Relaxed point defects in KPrTiO4 (P-421m)

Each is one defect in a periodic cell, named by the atoms that it adds and removes. Nearby atoms may have rearranged, and its site needn't be the most stable one. Unless it was free, the lattice is the bulk crystal's, which may come from another functional.

O in place of one Pr atom (K16O65Pr15Ti16, charge -2, atomic moments summing to 0.9 μB), loosely relaxed in r2SCAN:
112
Lattice="10.8129 0 0 0 10.8129 0 0 0 13.4403" pbc="T T T"
K 6.793 9.497 1.245
K 4.015 1.335 1.28
K 9.446 1.336 1.288
K 1.365 4.064 1.321
K 6.768 4.084 1.306
K 4.014 6.717 1.271
K 9.445 6.716 1.279
K 1.38 9.469 1.305
O 1.314 1.377 1.526
O 6.724 1.381 1.492
O 4.063 4.018 1.525
O 9.488 4.015 1.528
O 1.315 6.763 1.524
O 6.723 6.818 1.48
O 4.115 9.426 1.479
O 9.489 9.426 1.49
Ti 6.742 6.757 3.244
Ti 4.055 9.444 3.242
Ti 1.338 1.407 3.298
Ti 6.743 1.37 3.257
Ti 3.994 4.041 3.297
Ti 9.519 4.04 3.299
Ti 1.338 6.696 3.295
Ti 9.479 9.445 3.254
O 2.752 2.636 3.628
O 2.742 5.445 3.587
O 5.412 5.422 3.624
O 8.083 5.412 3.59
O 10.747 5.454 3.627
O 2.719 8.115 3.622
O 2.709 10.784 3.59
O 8.107 10.809 3.614
O 10.742 2.63 3.678
O 5.41 2.686 3.72
O 8.085 2.696 3.688
O 8.105 8.111 3.691
O 10.795 8.112 3.716
O 5.409 10.808 3.689
O 10.806 10.786 3.682
O 5.404 8.107 3.769
Pr 3.986 1.327 5.269
Pr 9.446 1.33 5.272
Pr 6.761 4.095 5.272
Pr 3.986 6.688 5.274
Pr 9.441 6.688 5.27
Pr 1.389 9.464 5.27
Pr 6.784 9.488 5.283
O 1.467 1.049 5.803
O 6.851 1.231 5.799
O 4.338 4.175 5.774
O 9.164 4.174 5.805
O 6.856 6.692 5.799
O 1.469 7.047 5.773
O 3.991 9.56 5.798
O 9.345 9.556 5.799
O 1.85 4.565 6.785
O 9.529 1.42 7.646
O 4.145 1.456 7.641
O 9.566 6.858 7.641
O 1.141 3.828 7.709
O 6.718 3.934 7.699
O 4.178 6.883 7.65
O 1.237 9.42 7.698
O 6.664 9.363 7.661
Pr 1.307 1.249 8.066
Pr 6.724 1.367 8.101
Pr 4.157 4.026 8.056
Pr 9.366 4.007 8.066
Pr 6.721 6.808 8.099
Pr 1.323 6.862 8.056
Pr 4.109 9.425 8.1
Pr 9.483 9.427 8.101
O 2.685 5.386 9.582
O 5.405 0.001 9.726
O 8.111 -0.001 9.66
O 0.003 2.703 9.736
O 2.686 2.695 9.676
O 5.399 5.4 9.709
O 8.096 5.41 9.658
O 10.806 5.385 9.666
O 2.699 8.101 9.711
O 8.113 8.107 9.726
O 2.709 10.796 9.662
O 5.402 2.701 9.818
O 8.102 2.695 9.752
O 0 8.103 9.82
O 5.403 8.104 9.831
O 10.807 10.802 9.753
Ti 9.462 1.349 10.132
Ti 4.033 1.353 10.125
Ti 1.353 4.055 10.137
Ti 6.756 4.06 10.14
Ti 4.031 6.733 10.112
Ti 9.466 6.734 10.123
Ti 1.358 9.457 10.143
Ti 6.766 9.468 10.139
O 3.999 1.323 11.882
O 9.441 1.328 11.888
O 1.38 4.086 11.889
O 6.783 4.1 11.898
O 3.989 6.689 11.867
O 9.437 6.696 11.879
O 1.398 9.486 11.901
O 6.804 9.506 11.894
K 1.324 1.367 12.222
K 6.73 1.384 12.193
K 4.076 4.018 12.221
K 9.475 4.022 12.222
K 1.318 6.78 12.223
K 6.727 6.788 12.185
K 4.086 9.428 12.186
K 9.495 9.429 12.193

O in place of one Pr atom (K16O65Pr15Ti16, charge -4, atomic moments summing to 0.9 μB), loosely relaxed in r2SCAN:
112
Lattice="10.8129 0 0 0 10.8129 0 0 0 13.4403" pbc="T T T"
K 6.731 9.472 1.248
K 4.003 1.307 1.285
K 9.448 1.334 1.287
K 1.365 4.03 1.304
K 6.762 4.065 1.296
K 4.019 6.702 1.277
K 9.465 6.727 1.299
K 1.338 9.435 1.309
O 6.729 1.364 1.444
O 1.317 1.321 1.533
O 4.048 4.011 1.503
O 9.485 4.015 1.488
O 1.359 6.752 1.545
O 6.727 6.803 1.471
O 4.033 9.378 1.531
O 9.433 9.441 1.476
Ti 6.733 1.353 3.21
Ti 6.739 6.734 3.239
Ti 9.453 9.441 3.248
Ti 1.332 1.377 3.315
Ti 3.992 4.021 3.282
Ti 9.51 4.028 3.261
Ti 1.342 6.684 3.326
Ti 4.021 9.424 3.306
O 8.083 -0.001 3.634
O 2.753 2.611 3.577
O 10.748 2.638 3.647
O 8.083 2.688 3.628
O 2.756 5.432 3.623
O 5.438 5.366 3.575
O 8.085 5.391 3.582
O 10.729 5.444 3.577
O 10.783 8.131 3.625
O 2.672 10.742 3.648
O 5.403 10.811 3.572
O 5.411 2.67 3.682
O 8.083 8.101 3.685
O 10.757 10.803 3.668
O 2.704 8.081 3.773
O 5.394 8.071 3.759
Pr 4 1.355 5.288
Pr 9.439 1.37 5.26
Pr 6.748 4.037 5.279
Pr 4.096 6.601 5.338
Pr 9.407 6.657 5.263
Pr 6.746 9.507 5.282
Pr 1.283 9.442 5.358
O 0.998 6.822 5.679
O 1.457 1.089 5.762
O 6.86 1.283 5.793
O 4.293 4.091 5.756
O 9.142 4.074 5.793
O 6.802 6.633 5.765
O 9.381 9.486 5.78
O 4.321 9.777 5.759
O 2.592 7.896 6.63
O 4.162 1.447 7.649
O 9.55 1.409 7.625
O 6.713 9.342 7.65
O 6.665 3.96 7.712
O 4.44 6.45 7.716
O 9.477 6.657 7.653
O 0.982 9.731 7.74
O 1.14 4.09 7.917
Pr 4.075 9.388 8.026
Pr 1.248 1.347 8.051
Pr 6.707 1.386 8.117
Pr 4.138 4.018 8.082
Pr 9.503 4.015 8.087
Pr 1.221 6.605 8.053
Pr 6.763 6.69 8.116
Pr 9.443 9.467 8.111
O 2.667 8.044 9.565
O 2.692 10.762 9.609
O 2.686 2.645 9.698
O 8.099 2.676 9.733
O 2.71 5.365 9.702
O 8.105 5.367 9.749
O 5.378 8.089 9.746
O 10.78 8.053 9.71
O 5.38 10.78 9.691
O 8.065 10.811 9.678
O 5.4 2.665 9.843
O 8.093 8.089 9.755
O 10.772 2.646 9.867
O 5.427 5.357 9.906
O 10.761 5.381 9.925
O 10.742 10.792 9.889
Ti 1.324 9.423 10.04
Ti 4.011 1.312 10.104
Ti 1.339 4.011 10.102
Ti 4.03 6.709 10.1
Ti 6.731 9.434 10.113
Ti 9.427 1.331 10.217
Ti 6.766 4.02 10.207
Ti 9.436 6.721 10.198
O 1.387 9.394 11.812
O 3.974 1.267 11.871
O 1.406 4.007 11.895
O 3.977 6.758 11.868
O 6.738 9.46 11.879
O 9.355 1.322 11.977
O 6.817 4.012 11.97
O 9.399 6.769 11.962
K 1.298 1.31 12.183
K 6.677 1.328 12.186
K 4.061 4.016 12.167
K 9.514 4.035 12.206
K 1.315 6.705 12.184
K 6.699 6.743 12.175
K 4.03 9.412 12.176
K 9.469 9.44 12.177

O in place of one Ti atom (K16O65Pr16Ti15, charge -2, atomic moments summing to 1.7 μB), loosely relaxed in r2SCAN:
112
Lattice="10.8129 0 0 0 10.8129 0 0 0 13.4403" pbc="T T T"
K 4.015 1.314 1.23
K 9.426 1.316 1.235
K 6.796 4.094 1.216
K 4.016 6.72 1.223
K 9.425 6.718 1.229
K 1.393 9.498 1.215
K 6.799 9.5 1.232
O 1.303 1.392 1.517
O 6.703 1.409 1.534
O 4.113 4.004 1.52
O 9.502 4.004 1.517
K 1.38 4.082 1.476
O 1.303 6.816 1.521
O 6.704 6.81 1.534
O 4.108 9.405 1.534
O 9.519 9.405 1.534
Ti 1.343 1.345 3.275
Ti 6.747 1.366 3.291
Ti 4.081 4.044 3.279
Ti 9.456 4.044 3.276
Ti 1.342 6.783 3.28
Ti 6.747 6.767 3.291
Ti 4.064 9.448 3.291
Ti 9.477 9.449 3.29
O 8.114 0.003 3.58
O 2.711 5.413 3.565
O 8.108 5.405 3.578
O 2.702 10.81 3.578
O 5.403 0.004 3.69
O 2.706 2.702 3.668
O 8.107 2.708 3.69
O 0 5.409 3.663
O 5.41 5.403 3.694
O 2.701 8.112 3.7
O 8.115 8.106 3.695
O 0.006 10.809 3.686
O 0 2.702 3.756
O 5.408 2.707 3.792
O 0.005 8.111 3.792
O 5.405 8.107 3.792
Pr 3.999 1.316 5.32
Pr 9.435 1.32 5.313
Pr 1.385 4.093 5.288
Pr 6.803 4.097 5.341
Pr 4.008 6.707 5.318
Pr 9.432 6.694 5.321
Pr 1.391 9.509 5.342
Pr 6.805 9.511 5.301
O 1.473 1.22 5.78
O 6.885 1.247 5.751
O 3.921 4.179 5.785
O 9.331 4.175 5.78
O 1.476 6.622 5.786
O 6.884 6.627 5.756
O 3.928 9.588 5.757
O 9.359 9.589 5.751
O 1.198 3.898 7.518
O 4.221 1.406 7.607
O 9.527 1.419 7.611
O 6.621 3.94 7.641
O 4.236 6.94 7.595
O 9.513 6.921 7.606
O 1.236 9.327 7.641
O 6.66 9.359 7.59
Pr 6.727 1.389 8.117
Pr 6.731 6.806 8.115
Pr 4.107 9.436 8.116
Pr 9.502 9.431 8.118
Pr 1.309 1.48 8.198
Pr 4.023 4.005 8.185
Pr 9.594 4.015 8.197
Pr 1.299 6.72 8.185
O 8.089 5.41 9.645
O 2.805 5.506 9.563
O 2.709 10.789 9.645
O 8.097 10.799 9.625
O 2.802 2.606 9.69
O 8.091 2.695 9.73
O 5.429 5.413 9.722
O 10.717 5.504 9.693
O 2.709 8.129 9.718
O 8.097 8.125 9.708
O 5.424 10.799 9.71
O 10.805 10.792 9.733
O 10.715 2.604 9.81
O 5.428 2.691 9.828
O 5.423 8.125 9.805
O 10.802 8.128 9.828
Ti 6.769 4.062 10.132
Ti 4.041 6.743 10.144
Ti 1.36 9.47 10.131
Ti 4.042 1.337 10.168
Ti 9.445 1.335 10.187
Ti 9.446 6.744 10.169
Ti 6.772 9.473 10.153
O 1.393 4.097 11.045
O 4.006 1.302 11.945
O 6.803 4.102 11.899
O 3.997 6.698 11.922
O 9.412 6.708 11.946
O 1.399 9.505 11.898
O 6.806 9.509 11.918
O 9.403 1.293 11.962
K 1.315 1.376 12.076
K 4.104 4.015 12.088
K 9.483 4.015 12.078
K 1.315 6.807 12.085
K 6.717 1.388 12.178
K 6.719 6.791 12.16
K 4.086 9.421 12.16
K 9.497 9.418 12.179
O 1.391 4.098 12.316

O in place of one Ti atom (K16O65Pr16Ti15, charge -4), loosely relaxed in r2SCAN:
112
Lattice="10.8129 0 0 0 10.8129 0 0 0 13.4403" pbc="T T T"
K 6.806 4.085 1.147
K 3.942 6.64 1.128
K 1.385 9.508 1.146
K 9.46 1.349 1.198
K 3.961 1.36 1.163
K 9.472 6.661 1.163
K 6.792 9.495 1.232
O 6.695 1.418 1.518
O 6.688 6.786 1.484
O 4.086 9.388 1.485
O 9.529 9.396 1.516
O 1.289 1.341 1.585
O 4.172 3.991 1.578
O 9.451 3.99 1.585
O 1.29 6.876 1.579
K 1.343 4.049 1.737
Ti 6.735 6.758 3.241
Ti 4.056 9.437 3.242
Ti 1.34 1.324 3.327
Ti 6.736 1.364 3.275
Ti 4.091 4.043 3.316
Ti 9.435 4.043 3.327
Ti 1.341 6.794 3.316
Ti 9.474 9.438 3.274
O 8.106 10.808 3.547
O 2.728 5.431 3.599
O 8.089 5.415 3.583
O 8.098 8.104 3.645
O 2.713 10.79 3.583
O 5.402 10.8 3.645
O 2.716 2.688 3.717
O 8.091 2.694 3.719
O 5.421 5.408 3.712
O 10.798 5.419 3.716
O 2.706 8.123 3.714
O 5.404 8.106 3.739
O 10.805 10.792 3.716
O 5.414 2.695 3.824
O 10.802 2.692 3.822
O 10.806 8.117 3.823
Pr 4.032 1.267 5.31
Pr 9.392 1.278 5.301
Pr 1.398 4.103 5.295
Pr 6.798 4.1 5.342
Pr 4.039 6.738 5.313
Pr 9.38 6.733 5.31
Pr 1.394 9.503 5.341
Pr 6.793 9.497 5.28
O 6.864 1.198 5.726
O 6.858 6.672 5.744
O 3.969 9.56 5.744
O 9.309 9.566 5.725
O 1.499 1.175 5.779
O 3.946 4.189 5.805
O 9.285 4.203 5.779
O 1.485 6.648 5.806
O 1.13 3.828 7.475
O 4.285 1.307 7.576
O 9.428 1.318 7.579
O 6.639 3.912 7.619
O 4.318 7.023 7.569
O 9.419 6.989 7.576
O 1.207 9.345 7.619
O 6.698 9.399 7.58
Pr 6.754 1.357 8.106
Pr 6.758 6.831 8.11
Pr 4.13 9.46 8.111
Pr 9.47 9.457 8.105
Pr 1.303 1.454 8.203
Pr 4.058 3.99 8.195
Pr 9.567 4.004 8.203
Pr 1.289 6.76 8.195
O 2.842 5.545 9.405
O 2.835 2.569 9.578
O 8.076 5.417 9.634
O 10.68 5.537 9.576
O 2.716 10.776 9.634
O 10.683 2.571 9.715
O 8.083 2.686 9.729
O 5.444 5.413 9.689
O 2.71 8.145 9.69
O 8.089 8.142 9.725
O 5.442 10.79 9.726
O 8.09 10.791 9.675
O 10.796 10.783 9.73
O 5.446 2.682 9.807
O 5.439 8.139 9.795
O 10.793 8.146 9.807
Ti 4.051 1.335 10.138
Ti 6.78 4.06 10.144
Ti 4.044 6.746 10.088
Ti 9.446 6.752 10.138
Ti 1.358 9.482 10.144
Ti 9.446 1.335 10.188
Ti 6.774 9.475 10.197
O 1.468 4.178 11.453
O 4.026 1.289 11.913
O 6.809 4.1 11.899
O 4.022 6.723 11.864
O 9.4 6.727 11.913
O 1.399 9.516 11.899
O 9.413 1.301 11.963
K 1.345 1.702 12.021
K 9.809 4.046 12.02
O 6.798 9.499 11.966
K 3.888 4.031 12.065
K 1.328 6.6 12.065
K 6.717 6.765 12.131
K 4.062 9.418 12.131
K 6.724 1.408 12.159
K 9.52 9.425 12.158
O 1.442 4.154 12.919

O in place of one Ti atom (K16O65Pr16Ti15, charge -1, atomic moments summing to 2.6 μB), loosely relaxed in r2SCAN:
112
Lattice="10.8129 0 0 0 10.8129 0 0 0 13.4403" pbc="T T T"
K 4.016 1.318 1.224
K 9.426 1.316 1.229
K 6.794 4.095 1.213
K 4.016 6.719 1.223
K 9.429 6.718 1.224
K 1.392 9.495 1.213
K 6.796 9.498 1.232
O 1.304 1.385 1.509
O 6.706 1.404 1.532
O 4.116 4.006 1.521
O 9.495 4.005 1.508
K 1.38 4.082 1.461
O 1.305 6.82 1.523
O 6.708 6.812 1.538
O 4.108 9.409 1.537
O 9.514 9.407 1.533
Ti 1.342 1.346 3.263
Ti 6.749 1.365 3.286
Ti 4.083 4.043 3.276
Ti 9.456 4.044 3.263
Ti 1.342 6.786 3.278
Ti 6.747 6.769 3.292
Ti 4.066 9.449 3.291
Ti 9.475 9.45 3.286
O 2.701 -0.001 3.589
O 8.116 0.005 3.59
O 2.712 5.414 3.575
O 8.11 5.403 3.589
O 0.005 0 3.691
O 5.407 0.004 3.699
O 2.705 2.7 3.666
O 8.11 2.707 3.694
O 10.812 2.701 3.747
O 5.41 5.403 3.699
O 10.811 5.407 3.663
O 2.702 8.112 3.704
O 8.115 8.109 3.704
O 5.41 2.705 3.792
O 0.003 8.112 3.794
O 5.408 8.11 3.795
Pr 4.001 1.314 5.31
Pr 9.435 1.321 5.308
Pr 1.389 4.094 5.273
Pr 6.8 4.096 5.337
Pr 4.011 6.708 5.311
Pr 9.429 6.698 5.311
Pr 1.39 9.507 5.338
Pr 6.804 9.511 5.308
O 1.463 1.235 5.789
O 6.892 1.253 5.765
O 3.925 4.164 5.785
O 9.347 4.166 5.788
O 1.461 6.624 5.786
O 6.877 6.629 5.763
O 3.931 9.583 5.764
O 9.366 9.598 5.765
O 1.2 3.904 7.499
O 4.208 1.399 7.61
O 9.542 1.431 7.626
O 6.632 3.942 7.643
O 4.209 6.91 7.605
O 9.508 6.908 7.609
O 1.237 9.338 7.643
O 6.655 9.358 7.608
Pr 6.719 1.392 8.117
Pr 6.733 6.798 8.111
Pr 4.097 9.436 8.111
Pr 9.504 9.421 8.117
Pr 1.315 1.46 8.187
Pr 4.039 4.015 8.177
Pr 9.573 4.019 8.187
Pr 1.311 6.737 8.178
O 8.09 5.41 9.647
O 2.807 5.508 9.556
O 2.708 10.792 9.647
O 8.095 10.798 9.621
O 2.799 2.609 9.657
O 8.086 2.69 9.731
O 5.431 5.418 9.725
O 10.72 5.5 9.66
O 2.715 8.132 9.722
O 8.099 8.121 9.717
O 5.419 10.802 9.717
O 10.8 10.788 9.733
O 10.715 2.603 9.769
O 5.422 2.692 9.826
O 5.42 8.123 9.803
O 10.803 8.123 9.825
Ti 6.766 4.065 10.136
Ti 1.362 9.469 10.135
Ti 4.045 1.332 10.166
Ti 9.433 1.322 10.177
Ti 4.046 6.748 10.153
Ti 9.442 6.747 10.167
Ti 6.768 9.47 10.155
O 1.403 4.108 11.054
O 4 1.308 11.937
O 9.412 1.301 11.946
O 6.802 4.101 11.898
O 3.994 6.696 11.924
O 9.419 6.701 11.938
O 1.398 9.505 11.898
O 6.806 9.509 11.916
K 1.318 1.368 12.088
K 4.113 4.015 12.095
K 9.477 4.018 12.089
K 1.314 6.817 12.096
K 6.716 1.389 12.191
K 6.72 6.79 12.185
K 4.086 9.423 12.184
K 9.498 9.418 12.191
O 1.396 4.102 12.332

O in place of one Ti atom (K16O65Pr16Ti15, charge -3, atomic moments summing to 0.8 μB), loosely relaxed in r2SCAN:
112
Lattice="10.8129 0 0 0 10.8129 0 0 0 13.4403" pbc="T T T"
K 3.993 1.33 1.206
K 9.442 1.332 1.214
K 6.803 4.087 1.18
K 3.981 6.682 1.157
K 9.441 6.695 1.205
K 1.387 9.503 1.176
K 6.797 9.498 1.227
O 6.701 1.414 1.523
O 6.691 6.796 1.5
O 4.095 9.392 1.5
O 9.526 9.403 1.522
O 1.298 1.366 1.558
O 4.138 3.997 1.551
O 9.477 4 1.558
K 1.362 4.062 1.645
O 1.297 6.842 1.552
Ti 1.343 1.332 3.309
Ti 6.741 1.365 3.28
Ti 4.088 4.045 3.3
Ti 9.443 4.045 3.309
Ti 1.343 6.79 3.301
Ti 6.74 6.762 3.257
Ti 4.06 9.441 3.257
Ti 9.476 9.443 3.279
O 8.111 0 3.561
O 2.721 5.423 3.582
O 8.095 5.41 3.576
O 2.708 10.797 3.576
O 2.713 2.696 3.692
O 8.097 2.703 3.703
O 5.415 5.407 3.699
O 10.807 5.415 3.688
O 2.705 8.117 3.705
O 8.104 8.105 3.657
O 0 10.799 3.7
O 5.402 10.806 3.654
O 5.412 2.702 3.802
O 10.81 2.7 3.785
O 0 8.115 3.803
O 5.402 8.104 3.757
Pr 4.021 1.288 5.311
Pr 9.414 1.301 5.305
Pr 1.393 4.1 5.287
Pr 6.797 4.101 5.344
Pr 4.024 6.722 5.319
Pr 9.403 6.72 5.31
Pr 1.395 9.503 5.344
Pr 6.796 9.501 5.284
O 6.865 1.22 5.728
O 6.874 6.653 5.746
O 3.952 9.578 5.746
O 9.332 9.568 5.728
O 1.488 1.194 5.779
O 3.935 4.186 5.794
O 9.305 4.192 5.779
O 1.482 6.635 5.796
O 1.158 3.857 7.485
O 9.446 1.342 7.586
O 4.245 1.359 7.589
O 6.635 3.926 7.629
O 9.467 6.949 7.588
O 4.303 7.012 7.57
O 1.222 9.337 7.629
O 6.688 9.387 7.58
Pr 6.741 1.37 8.107
Pr 6.752 6.821 8.11
Pr 9.484 9.445 8.108
Pr 4.122 9.455 8.11
Pr 1.299 1.47 8.208
Pr 4.047 3.992 8.191
Pr 9.582 4.005 8.209
Pr 1.288 6.745 8.193
O 2.837 5.537 9.442
O 2.813 2.594 9.648
O 8.085 5.413 9.643
O 2.711 10.786 9.642
O 10.686 2.576 9.736
O 8.081 2.69 9.728
O 5.441 5.415 9.7
O 10.705 5.514 9.65
O 2.711 8.142 9.7
O 8.095 8.132 9.722
O 5.432 10.797 9.723
O 8.089 10.791 9.653
O 10.799 10.783 9.729
O 5.436 2.686 9.819
O 5.433 8.134 9.798
O 10.797 8.136 9.819
Ti 6.775 4.061 10.137
Ti 4.043 6.745 10.1
Ti 1.358 9.477 10.137
Ti 4.041 1.343 10.158
Ti 9.442 1.332 10.177
Ti 9.454 6.742 10.16
Ti 6.773 9.474 10.18
O 1.443 4.149 11.389
O 4.01 1.305 11.937
O 6.808 4.101 11.9
O 4.009 6.709 11.881
O 9.416 6.711 11.939
O 1.398 9.512 11.899
O 6.8 9.503 11.948
O 9.408 1.297 11.957
K 1.312 1.527 12.028
K 9.628 4.012 12.032
K 4.009 4.037 12.063
K 1.338 6.708 12.06
K 6.721 6.778 12.138
K 4.074 9.422 12.137
K 6.722 1.398 12.165
K 9.508 9.423 12.165
O 1.409 4.118 12.74

O in place of one Ti atom (K16O65Pr16Ti15, charge +1, atomic moments summing to 0.9 μB), loosely relaxed in r2SCAN:
112
Lattice="10.8129 0 0 0 10.8129 0 0 0 13.4403" pbc="T T T"
K 4.032 1.299 1.211
K 9.43 1.306 1.229
K 6.77 4.059 1.233
K 4.021 6.712 1.225
K 1.392 9.516 1.227
K 6.798 9.474 1.242
K 1.375 4.099 1.273
K 9.417 6.726 1.258
O 1.317 1.401 1.475
O 6.717 1.363 1.534
O 4.085 4.002 1.495
O 9.5 4.012 1.491
O 1.305 6.81 1.529
O 6.707 6.784 1.541
O 4.107 9.391 1.535
O 9.514 9.399 1.544
Ti 1.348 1.347 3.223
Ti 4.075 4.021 3.247
Ti 9.468 4.03 3.24
Ti 6.752 1.336 3.282
Ti 1.335 6.773 3.28
Ti 6.749 6.752 3.288
Ti 4.069 9.434 3.284
Ti 9.474 9.436 3.292
O 2.71 5.396 3.592
O 8.116 5.388 3.622
O 2.704 10.805 3.597
O 8.121 10.797 3.622
O 0.006 2.691 3.724
O 2.703 2.689 3.656
O 8.119 2.692 3.671
O 5.405 5.386 3.706
O 10.81 5.392 3.683
O 2.704 8.095 3.705
O 8.115 8.085 3.718
O 0.01 10.809 3.689
O 5.41 10.79 3.711
O 5.407 2.687 3.757
O 0.001 8.096 3.801
O 5.403 8.082 3.801
Pr 1.391 4.054 5.244
Pr 4.021 1.304 5.294
Pr 9.435 1.319 5.285
Pr 6.806 4.058 5.3
Pr 3.997 6.684 5.267
Pr 9.432 6.682 5.313
Pr 1.387 9.506 5.307
Pr 6.805 9.476 5.312
O 1.455 1.267 5.817
O 6.886 1.264 5.763
O 3.936 4.111 5.78
O 9.359 4.101 5.777
O 1.458 6.63 5.758
O 6.876 6.622 5.817
O 3.938 9.529 5.792
O 9.374 9.537 5.797
O 1.085 3.913 7.515
O 4.255 1.355 7.601
O 9.476 1.413 7.624
O 6.707 3.969 7.646
O 1.214 9.284 7.633
O 6.688 9.32 7.638
O 9.603 6.703 7.714
O 4.111 6.8 7.667
Pr 6.747 1.367 8.114
Pr 4.157 3.937 8.131
Pr 9.498 3.979 8.146
Pr 6.797 6.747 8.149
Pr 1.288 6.833 8.075
Pr 9.498 9.436 8.126
Pr 4.104 9.488 8.123
Pr 1.307 1.472 8.199
O 2.898 5.571 9.251
O 2.696 0.002 9.622
O 2.817 2.664 9.643
O 8.103 10.777 9.649
O 10.698 2.606 9.746
O 5.47 5.42 9.738
O 8.207 5.373 9.747
O 2.72 8.148 9.735
O 5.419 10.797 9.736
O 10.788 10.774 9.699
O 5.447 2.684 9.819
O 8.069 2.675 9.76
O 5.435 8.11 9.783
O 8.116 8.095 9.76
O 0.005 8.06 9.853
O 0.168 5.362 9.962
Ti 4.088 6.808 10.124
Ti 1.365 9.499 10.139
Ti 9.431 1.337 10.182
Ti 4.031 1.362 10.151
Ti 6.765 4.047 10.192
Ti 9.396 6.823 10.246
Ti 6.755 9.499 10.172
O 1.141 4.487 10.526
O 1.159 4.452 11.845
O 3.984 1.327 11.915
O 9.428 1.332 11.947
O 6.735 4.089 11.943
O 3.929 6.67 11.87
O 6.786 9.498 11.922
O 1.391 9.61 11.888
K 1.315 1.532 12.048
O 9.375 6.776 11.986
K 3.99 4.013 12.083
K 6.7 1.381 12.217
K 9.372 4.022 12.196
K 6.666 6.782 12.235
K 4.069 9.461 12.205
K 9.486 9.493 12.242
K 1.298 7.02 12.274

K in place of one O atom (K17O63Pr16Ti16, charge +1), relaxed in r2SCAN:
112
Lattice="10.8129 0 0 0 10.8129 0 0 0 13.4403" pbc="T T T"
K 8.116 0.003 0.006
K 1.414 4.118 1.237
K 6.807 4.052 1.247
K 1.357 9.51 1.246
K 4.072 1.388 1.25
K 4.083 6.79 1.271
K 9.493 6.781 1.25
O 1.402 1.429 1.598
O 6.757 1.366 1.562
K 9.662 1.555 1.578
O 4.101 4.1 1.562
O 9.539 4.111 1.6
O 6.802 6.687 1.62
O 1.391 6.803 1.561
K 6.561 9.258 1.598
O 3.993 9.51 1.619
O 9.482 9.463 1.562
Ti 6.78 1.368 3.327
Ti 4.08 4.09 3.313
Ti 1.386 6.784 3.312
Ti 9.479 9.484 3.326
Ti 1.421 1.376 3.358
Ti 9.485 4.126 3.359
Ti 6.783 6.734 3.38
Ti 4.033 9.488 3.379
O 5.424 0.02 3.747
O 10.796 0.083 3.703
O 5.433 2.72 3.706
O 8.192 2.688 3.697
O 2.697 2.765 3.735
O 0.061 5.401 3.741
O 2.75 5.455 3.739
O 0.018 8.137 3.707
O 5.41 8.113 3.695
O 8.13 8.126 3.739
O 8.106 10.809 3.749
O 2.72 0.025 3.847
O 5.439 5.401 3.791
O 8.135 5.423 3.849
O 2.698 8.143 3.781
Pr 4.101 1.414 5.35
Pr 9.501 1.394 5.346
Pr 4.082 6.789 5.348
Pr 9.521 6.807 5.35
Pr 1.319 9.478 5.35
Pr 6.756 9.457 5.349
Pr 6.777 4.019 5.351
Pr 1.375 4.076 5.352
O 1.302 1.439 5.782
O 6.765 1.448 5.798
O 4.087 4.009 5.815
O 9.543 3.997 5.781
O 1.316 6.8 5.815
O 6.732 6.87 5.807
O 4.159 9.425 5.807
O 9.552 9.46 5.798
O 4.109 1.355 7.673
O 9.508 1.391 7.7
O 1.355 4.065 7.689
O 6.776 4.075 7.675
O 4.05 6.745 7.672
O 9.474 6.802 7.674
O 1.364 9.488 7.674
O 6.802 9.513 7.689
Pr 1.34 1.389 8.128
Pr 6.768 1.376 8.14
Pr 9.503 4.046 8.128
Pr 4.074 4.095 8.14
Pr 1.388 6.773 8.14
Pr 6.785 6.795 8.128
Pr 4.096 9.492 8.128
Pr 9.49 9.474 8.14
O 2.719 0.032 9.692
O 2.71 2.729 9.708
O 5.416 2.741 9.748
O 8.12 2.718 9.747
O 0.027 5.412 9.716
O 8.142 5.421 9.692
O 5.436 5.451 9.728
O 0.039 8.118 9.748
O 2.747 8.138 9.719
O 5.435 8.138 9.713
O 0.016 0.01 9.753
O 5.427 0.032 9.764
O 8.131 0.02 9.763
O 0.018 2.721 9.765
O 2.73 5.433 9.771
O 8.142 8.129 9.755
Ti 4.035 1.383 10.123
Ti 6.782 4.117 10.121
Ti 9.493 6.737 10.123
Ti 1.415 9.485 10.121
Ti 6.776 9.477 10.144
Ti 9.487 1.377 10.151
Ti 1.378 4.08 10.163
Ti 4.086 6.79 10.162
O 4.008 1.389 11.881
O 9.49 1.382 11.917
K 6.576 1.585 11.89
O 1.379 4.079 11.914
O 6.786 4.143 11.879
O 9.495 6.712 11.88
O 4.096 6.803 11.915
K 9.697 9.278 11.889
O 6.754 9.45 11.909
O 1.443 9.488 11.878
K 1.357 1.381 12.234
K 4.071 4.106 12.212
K 9.491 4.059 12.235
K 1.4 6.774 12.211
K 6.797 6.785 12.237
K 4.087 9.502 12.236
